Relaxed point defects in Ba2Mg2As2Se (R-3m)

Each is one defect in a periodic cell, named by the atoms that it adds and removes. Nearby atoms may have rearranged, and its site needn't be the most stable one. Unless it was free, the lattice is the bulk crystal's, which may come from another functional.

One Se vacancy (As18Ba18Mg18Se8, net moment 0.8 μB), relaxed in r2SCAN:
62
Lattice="-2.2691 6.5503 -11.6647 -2.2691 -1.3101 23.3295 15.8837 -6.5503 11.6647" pbc="T T T"
Mg 2.265 3.942 -4.887
As -0.005 2.614 -4.087
As 4.531 2.616 -4.096
Ba 2.31 1.334 -2.035
Ba 6.81 1.306 -1.962
Se 4.498 0 0
Se 9.116 0 0
Se -2.249 3.896 0
Se 2.249 3.895 0
Ba 4.539 2.62 1.972
Ba 0 2.66 2.03
As 2.271 1.311 4.084
As 6.812 1.314 4.092
Mg 0.002 0.001 4.883
Mg 4.543 0.007 4.884
Mg 9.069 0.009 4.887
Mg -2.28 3.934 4.883
Mg 9.08 -2.618 6.79
Mg 13.617 -2.609 6.782
Mg 2.267 1.309 6.785
Mg 6.799 1.309 6.781
As 11.346 -3.935 7.581
As -0.004 -0.002 7.575
As 4.532 -0.002 7.573
As 9.073 0.003 7.581
As -2.276 3.929 7.578
Ba 13.58 -5.22 9.634
Ba 2.271 -1.307 9.694
Ba 6.805 -1.306 9.703
Ba 11.352 -1.306 9.705
Ba 0.004 2.62 9.694
Se 9.076 -2.621 11.661
Se -2.289 1.344 11.665
Se 2.27 1.31 11.669
Ba 11.342 -3.93 13.635
Ba -0.006 -0.004 13.624
Ba 4.541 -0.004 13.627
Ba 9.075 -0.003 13.635
Ba -2.234 3.91 13.695
As 2.273 -1.313 15.749
As 0 2.625 15.749
As 13.622 -5.239 15.751
As 6.814 -1.308 15.757
As 11.35 -1.308 15.755
Mg 4.547 -2.619 16.548
Mg 9.078 -2.619 16.545
Mg -2.271 1.299 16.548
Mg 2.266 1.308 16.54
Mg 13.625 -5.244 18.447
Mg 2.277 -1.319 18.443
Mg 6.802 -1.317 18.446
Mg 11.344 -1.311 18.446
As 4.533 -2.624 19.237
As 9.075 -2.621 19.246
Ba 11.346 -3.97 21.299
Ba 6.807 -3.93 21.358
Se 9.096 -5.206 23.329
Ba 4.536 -2.616 25.292
Ba 9.035 -2.644 25.365
As 6.814 -3.926 27.426
As 11.35 -3.925 27.416
Mg 9.081 -5.252 28.216
